Relaxed structures: P63/mmc Mg(0001) on P6/mmm TiB2(0001)

12 cells of Mg(0001) on 13 of TiB2(0001), with [01-10] along [7-5-20]; the film is strained by +0.3% and +0.3% in the plane and +0.0% along its normal. The learned potential PET-MAD placed the film on the substrate, for up to three pairs of terminations. DFT then relaxed up to 6 Å on each side of the interface, with the rest of the substrate held and the rest of the film rigid, and the same atoms of each slab alone.

The interface (B104Mg60Ti52), relaxed in r2SCAN+rVV10:
216
Lattice="-3.0264 10.4838 0 -7.5661 -7.8629 0 0 0 38.4" pbc="T T F"
Ti -6.055 -5.242 7.56
Ti -7.569 -2.621 7.56
Ti -4.542 -2.621 7.56
Ti -9.082 0 7.56
Ti -6.055 0 7.56
Ti -3.029 0 7.56
Ti -0.003 0 7.56
Ti -7.569 2.621 7.56
Ti -4.542 2.621 7.56
Ti -1.516 2.621 7.56
Ti -6.055 5.242 7.56
Ti -3.029 5.242 7.56
Ti -4.542 7.863 7.56
B -7.568 -6.117 9.132
B -7.568 -4.369 9.132
B -4.542 -4.369 9.132
B -6.055 -3.496 9.132
B -9.082 -1.748 9.132
B -6.055 -1.748 9.132
B -3.029 -1.748 9.132
B -7.568 -0.875 9.132
B -4.542 -0.875 9.132
B -1.516 -0.875 9.132
B -7.568 0.873 9.132
B -4.542 0.873 9.132
B -1.515 0.873 9.132
B -9.082 1.746 9.132
B -6.055 1.746 9.132
B -3.029 1.746 9.132
B -9.082 3.494 9.132
B -6.055 3.494 9.132
B -3.029 3.494 9.132
B -7.568 4.367 9.132
B -4.542 4.367 9.132
B -1.516 4.367 9.132
B -4.542 6.115 9.132
B -6.055 6.988 9.132
B -3.029 6.988 9.132
B -3.029 8.736 9.132
Ti -6.054 -5.242 10.76
Ti -7.567 -2.621 10.76
Ti -4.54 -2.621 10.76
Ti -9.08 0 10.76
Ti -6.054 0 10.76
Ti -3.027 0 10.76
Ti -0.001 0 10.76
Ti -7.567 2.621 10.76
Ti -4.54 2.621 10.76
Ti -1.514 2.621 10.76
Ti -6.054 5.242 10.76
Ti -3.027 5.242 10.76
Ti -4.54 7.863 10.76
B -7.566 -6.116 12.354
B -7.566 -4.368 12.354
B -4.54 -4.368 12.354
B -6.053 -3.495 12.354
B -9.079 -1.747 12.354
B -6.053 -1.747 12.354
B -3.026 -1.747 12.354
B -7.566 -0.874 12.354
B -4.54 -0.874 12.354
B -1.513 -0.874 12.354
B -7.566 0.874 12.354
B -4.54 0.874 12.354
B -1.513 0.874 12.354
B -9.079 1.747 12.354
B -6.053 1.747 12.354
B -3.026 1.747 12.354
B -9.079 3.495 12.354
B -6.053 3.495 12.354
B -3.026 3.495 12.354
B -7.566 4.368 12.354
B -4.54 4.368 12.354
B -1.513 4.368 12.354
B -4.54 6.116 12.354
B -6.053 6.989 12.354
B -3.026 6.989 12.354
B -3.026 8.736 12.354
Ti -6.053 -5.242 13.963
Ti -7.566 -2.621 13.963
Ti -4.54 -2.621 13.963
Ti -9.079 0 13.963
Ti -6.053 0 13.963
Ti -3.026 0 13.963
Ti 0 0 13.963
Ti -7.566 2.621 13.963
Ti -4.54 2.621 13.963
Ti -1.513 2.621 13.963
Ti -6.053 5.242 13.963
Ti -3.026 5.242 13.963
Ti -4.54 7.863 13.963
B -7.567 -6.116 15.564
B -7.567 -4.368 15.564
B -4.54 -4.369 15.563
B -6.053 -3.495 15.563
B -9.08 -1.747 15.563
B -6.053 -1.747 15.563
B -3.026 -1.747 15.563
B -7.567 -0.873 15.564
B -4.54 -0.873 15.563
B -1.512 -0.874 15.564
B -7.567 0.874 15.563
B -4.54 0.875 15.565
B -1.513 0.874 15.563
B -9.079 1.747 15.565
B -6.053 1.748 15.564
B -3.026 1.748 15.563
B -9.08 3.494 15.564
B -6.053 3.494 15.564
B -3.027 3.495 15.564
B -7.567 4.367 15.565
B -4.539 4.367 15.563
B -1.514 4.368 15.563
B -4.539 6.115 15.564
B -6.053 6.989 15.563
B -3.026 6.989 15.563
B -3.026 8.737 15.563
Ti -7.565 -7.863 17.172
Ti -6.054 -5.242 17.164
Ti -7.567 -2.621 17.163
Ti -4.54 -2.621 17.171
Ti -9.08 0.001 17.171
Ti -6.053 0.001 17.164
Ti -3.026 0 17.164
Ti -7.567 2.62 17.171
Ti -4.54 2.623 17.172
Ti -1.515 2.62 17.172
Ti -6.054 5.242 17.164
Ti -3.025 5.241 17.171
Ti -4.539 7.862 17.163
B -4.545 -4.355 18.747
B -6.045 -3.483 18.747
B -3.035 -1.759 18.747
B -6.039 -1.749 18.747
B -4.535 -0.886 18.746
B -6.067 6.991 18.746
B -7.566 -6.113 18.773
B -7.563 -4.358 18.762
B -9.077 -1.746 18.771
B -7.556 -0.871 18.762
B -1.517 -0.884 18.761
B -7.561 0.874 18.77
B -4.533 0.865 18.763
B -1.514 0.87 18.773
B -9.08 1.747 18.78
B -6.051 1.746 18.773
B -3.024 1.742 18.77
B -9.083 3.499 18.771
B -6.056 3.496 18.774
B -3.027 3.495 18.779
B -7.573 4.377 18.763
B -4.545 4.368 18.769
B -1.511 4.373 18.768
B -4.55 6.114 18.761
B -3.03 6.988 18.771
B -3.029 8.731 18.769
Mg -6.063 -5.138 20.487
Mg -7.491 -2.559 20.487
Mg -3.014 -0.104 20.488
Mg -9.064 0.005 20.523
Mg -5.962 -0.04 20.487
Mg -7.577 2.631 20.524
Mg -4.528 2.607 20.523
Mg -1.507 2.638 20.525
Mg -3.046 5.239 20.523
Mg -6.145 5.28 20.487
Mg -4.621 7.803 20.487
Mg -3.031 10.468 20.525
Mg -4.536 -2.62 22.731
Mg -9.078 1.748 23.147
Mg -7.533 -3.605 23.202
Mg -6.892 -0.514 23.198
Mg -3.893 0.466 23.198
Mg -0.755 1.311 23.175
Mg -6.052 2.622 23.172
Mg -3.021 3.496 23.153
Mg -8.203 4.778 23.198
Mg -5.215 5.757 23.2
Mg -2.267 6.552 23.172
Mg -4.574 8.853 23.197
Mg -5.782 -3.936 25.726
Mg -8.052 -1.752 25.726
Mg -5.026 -0.878 25.726
Mg -1.999 -0.004 25.726
Mg -7.295 1.306 25.726
Mg -4.269 2.18 25.726
Mg -1.243 3.054 25.726
Mg -9.565 3.49 25.726
Mg -6.539 4.364 25.726
Mg -3.512 5.238 25.726
Mg -5.782 7.422 25.726
Mg -2.756 8.295 25.726
Mg -7.548 -3.501 28.32
Mg -4.521 -2.627 28.32
Mg -6.791 -0.443 28.32
Mg -3.765 0.43 28.32
Mg -0.738 1.304 28.32
Mg -9.061 1.741 28.32
Mg -6.034 2.615 28.32
Mg -3.008 3.488 28.32
Mg -8.304 4.799 28.32
Mg -5.278 5.672 28.32
Mg -2.251 6.546 28.32
Mg -4.521 8.73 28.32
Mg -5.782 -3.937 30.934
Mg -8.052 -1.752 30.934
Mg -5.026 -0.879 30.934
Mg -1.999 -0.005 30.934
Mg -7.296 1.305 30.934
Mg -4.269 2.179 30.934
Mg -1.243 3.053 30.934
Mg -9.565 3.49 30.934
Mg -6.539 4.363 30.934
Mg -3.513 5.237 30.934
Mg -5.782 7.421 30.934
Mg -2.756 8.295 30.934

The strained slab of P63/mmc Mg(0001) alone (Mg60), relaxed in r2SCAN+rVV10:
60
Lattice="-3.0264 10.4838 0 -7.5661 -7.8629 0 0 0 24" pbc="T T F"
Mg -5.805 -3.931 6.796
Mg -8.076 -1.747 6.797
Mg -5.049 -0.874 6.795
Mg -2.022 0.001 6.796
Mg -7.317 1.313 6.796
Mg -4.292 2.186 6.797
Mg -1.263 3.057 6.795
Mg -9.588 3.498 6.795
Mg -6.562 4.369 6.796
Mg -3.533 5.244 6.797
Mg -5.804 7.429 6.796
Mg -2.778 8.302 6.797
Mg -7.57 -3.494 9.408
Mg -4.545 -2.618 9.41
Mg -6.812 -0.434 9.408
Mg -3.786 0.439 9.408
Mg -0.758 1.312 9.409
Mg -9.082 1.749 9.408
Mg -6.055 2.625 9.411
Mg -3.026 3.496 9.409
Mg -8.325 4.808 9.408
Mg -5.301 5.68 9.406
Mg -2.274 6.556 9.409
Mg -4.544 8.738 9.409
Mg -5.805 -3.931 11.997
Mg -8.074 -1.747 11.997
Mg -5.048 -0.873 11.997
Mg -2.021 0.001 11.997
Mg -7.318 1.311 11.997
Mg -4.291 2.185 11.997
Mg -1.265 3.058 11.997
Mg -9.588 3.495 11.997
Mg -6.561 4.369 11.997
Mg -3.535 5.243 11.997
Mg -5.805 7.427 11.997
Mg -2.778 8.3 11.997
Mg -7.57 -3.496 14.592
Mg -4.543 -2.622 14.592
Mg -6.813 -0.438 14.592
Mg -3.787 0.435 14.592
Mg -0.76 1.309 14.592
Mg -9.083 1.746 14.592
Mg -6.057 2.62 14.592
Mg -3.03 3.493 14.592
Mg -8.326 4.804 14.592
Mg -5.3 5.677 14.592
Mg -2.274 6.551 14.592
Mg -4.543 8.735 14.592
Mg -5.805 -3.932 17.205
Mg -8.074 -1.747 17.205
Mg -5.048 -0.874 17.205
Mg -2.022 0 17.205
Mg -7.318 1.31 17.205
Mg -4.291 2.184 17.205
Mg -1.265 3.058 17.205
Mg -9.588 3.495 17.205
Mg -6.561 4.368 17.205
Mg -3.535 5.242 17.205
Mg -5.805 7.426 17.205
Mg -2.778 8.3 17.205

The interface (B104Mg60Ti52), relaxed in r2SCAN+rVV10:
216
Lattice="-3.0264 10.4838 0 -7.5661 -7.8629 0 0 0 38.4" pbc="T T F"
B -7.567 -6.118 7.199
B -7.569 -4.371 7.199
B -4.543 -4.371 7.199
B -6.054 -3.497 7.199
B -9.082 -1.75 7.199
B -6.056 -1.75 7.199
B -3.029 -1.75 7.199
B -7.567 -0.876 7.199
B -4.541 -0.876 7.199
B -1.514 -0.876 7.199
B -7.569 0.871 7.199
B -4.543 0.871 7.199
B -1.516 0.871 7.199
B -9.081 1.745 7.199
B -6.054 1.745 7.199
B -3.028 1.745 7.199
B -9.082 3.492 7.199
B -6.056 3.492 7.199
B -3.029 3.492 7.199
B -7.567 4.366 7.199
B -4.541 4.366 7.199
B -1.514 4.366 7.199
B -4.543 6.113 7.199
B -6.054 6.987 7.199
B -3.028 6.987 7.199
B -3.029 8.734 7.199
Ti -6.054 -5.244 8.695
Ti -7.568 -2.623 8.695
Ti -4.541 -2.623 8.695
Ti -9.081 -0.002 8.695
Ti -6.054 -0.002 8.695
Ti -3.028 -0.002 8.695
Ti -0.001 -0.002 8.695
Ti -7.568 2.619 8.695
Ti -4.541 2.619 8.695
Ti -1.515 2.619 8.695
Ti -6.054 5.24 8.695
Ti -3.028 5.24 8.695
Ti -4.541 7.861 8.695
B -7.566 -6.117 10.333
B -7.566 -4.369 10.333
B -4.54 -4.369 10.333
B -6.053 -3.496 10.333
B -9.08 -1.748 10.333
B -6.053 -1.748 10.333
B -3.027 -1.748 10.333
B -7.566 -0.875 10.333
B -4.54 -0.875 10.333
B -1.513 -0.875 10.333
B -7.566 0.873 10.333
B -4.54 0.873 10.333
B -1.514 0.873 10.333
B -9.079 1.746 10.333
B -6.053 1.746 10.333
B -3.027 1.746 10.333
B -9.08 3.494 10.333
B -6.053 3.494 10.333
B -3.027 3.494 10.333
B -7.566 4.367 10.333
B -4.54 4.367 10.333
B -1.513 4.367 10.333
B -4.54 6.115 10.333
B -6.053 6.988 10.333
B -3.027 6.988 10.333
B -3.027 8.736 10.333
Ti -6.053 -5.242 11.934
Ti -7.566 -2.621 11.934
Ti -4.54 -2.621 11.934
Ti -9.079 0 11.934
Ti -6.053 0 11.934
Ti -3.026 0 11.934
Ti 0 0 11.934
Ti -7.566 2.621 11.934
Ti -4.54 2.621 11.934
Ti -1.513 2.621 11.934
Ti -6.053 5.242 11.934
Ti -3.026 5.242 11.934
Ti -4.54 7.863 11.934
B -7.566 -6.116 13.543
B -7.566 -4.368 13.543
B -4.54 -4.368 13.543
B -6.053 -3.495 13.543
B -9.079 -1.747 13.543
B -6.053 -1.747 13.543
B -3.026 -1.747 13.543
B -7.566 -0.874 13.543
B -4.54 -0.874 13.543
B -1.513 -0.874 13.543
B -7.566 0.874 13.543
B -4.54 0.874 13.543
B -1.513 0.874 13.543
B -9.079 1.747 13.543
B -6.053 1.747 13.543
B -3.026 1.747 13.543
B -9.079 3.495 13.543
B -6.053 3.495 13.543
B -3.026 3.495 13.543
B -7.566 4.368 13.543
B -4.54 4.368 13.543
B -1.513 4.368 13.543
B -4.54 6.116 13.543
B -6.053 6.989 13.543
B -3.026 6.989 13.543
B -3.026 8.736 13.543
Ti -7.564 -7.856 15.153
Ti -6.051 -5.239 15.154
Ti -7.573 -2.623 15.153
Ti -4.542 -2.625 15.152
Ti -9.084 0.004 15.152
Ti -6.054 -0.006 15.151
Ti -3.025 -0.003 15.154
Ti -7.561 2.623 15.152
Ti -4.535 2.616 15.152
Ti -1.513 2.621 15.155
Ti -6.049 5.242 15.152
Ti -3.029 5.242 15.154
Ti -4.542 7.866 15.153
B -7.559 -6.107 16.773
B -7.572 -4.366 16.779
B -4.535 -4.37 16.769
B -6.06 -3.498 16.772
B -6.067 -1.758 16.766
B -9.097 -1.741 16.772
B -3.03 -1.75 16.768
B -7.582 -0.875 16.765
B -4.545 -0.888 16.77
B -1.511 -0.865 16.773
B -7.568 0.874 16.764
B -4.538 0.855 16.77
B -1.509 0.876 16.778
B -6.043 1.734 16.763
B -3.022 1.736 16.77
B -9.072 1.763 16.765
B -9.066 3.506 16.772
B -6.037 3.489 16.765
B -3.027 3.488 16.778
B -7.55 4.371 16.77
B -4.531 4.362 16.772
B -1.523 4.369 16.772
B -4.539 6.119 16.769
B -6.051 6.989 16.776
B -3.034 7 16.772
B -3.03 8.753 16.766
Ti -7.533 -7.815 18.307
Ti -6.03 -5.224 18.312
Ti -7.622 -2.616 18.306
Ti -4.559 -2.646 18.305
Ti -6.082 -0.053 18.279
Ti -3.025 -0.027 18.313
Ti -9.114 0.052 18.283
Ti -7.507 2.629 18.282
Ti -4.517 2.562 18.303
Ti -1.517 2.618 18.317
Ti -6.018 5.237 18.302
Ti -3.046 5.248 18.318
Ti -4.55 7.895 18.306
Mg -7.417 -5.787 20.844
Mg -3.466 -1.683 20.834
Mg -2.767 1.416 20.844
Mg -1.884 4.288 20.85
Mg -7.401 5.673 20.828
Mg -4.23 6.467 20.834
Mg -6.342 -2.641 20.858
Mg -8.608 -0.683 20.929
Mg -5.689 0.695 20.934
Mg -8.363 2.505 20.935
Mg -5.127 3.653 20.859
Mg -3.637 9.43 20.858
Mg -6.07 -4.416 23.432
Mg -5.28 -1.311 23.433
Mg -2.297 -0.434 23.438
Mg -6.846 3.91 23.424
Mg -3.757 4.808 23.436
Mg -6.056 6.982 23.399
Mg -3.022 7.83 23.431
Mg -8.284 -2.254 23.475
Mg -7.565 0.848 23.465
Mg -4.514 1.791 23.472
Mg -1.519 2.601 23.461
Mg -9.911 3.022 23.471
Mg -7.314 -5.699 26.005
Mg -6.557 -2.641 26.005
Mg -3.531 -1.767 26.005
Mg -8.827 -0.457 26.005
Mg -5.8 0.417 26.005
Mg -2.774 1.29 26.005
Mg -8.07 2.601 26.005
Mg -5.044 3.475 26.005
Mg -2.017 4.348 26.005
Mg -7.314 5.659 26.005
Mg -4.287 6.532 26.005
Mg -3.531 9.59 26.005
Mg -6.053 -4.39 28.599
Mg -8.322 -2.206 28.599
Mg -5.296 -1.333 28.599
Mg -2.27 -0.459 28.599
Mg -7.566 0.852 28.599
Mg -4.539 1.725 28.599
Mg -1.513 2.599 28.599
Mg -9.836 3.036 28.599
Mg -6.809 3.909 28.599
Mg -3.783 4.783 28.599
Mg -6.053 6.967 28.599
Mg -3.026 7.841 28.599
Mg -7.314 -5.7 31.213
Mg -6.557 -2.642 31.213
Mg -3.531 -1.768 31.213
Mg -8.827 -0.458 31.213
Mg -5.801 0.416 31.213
Mg -2.774 1.29 31.213
Mg -8.07 2.6 31.213
Mg -5.044 3.474 31.213
Mg -2.018 4.347 31.213
Mg -7.314 5.658 31.213
Mg -4.287 6.532 31.213
Mg -3.531 9.589 31.213
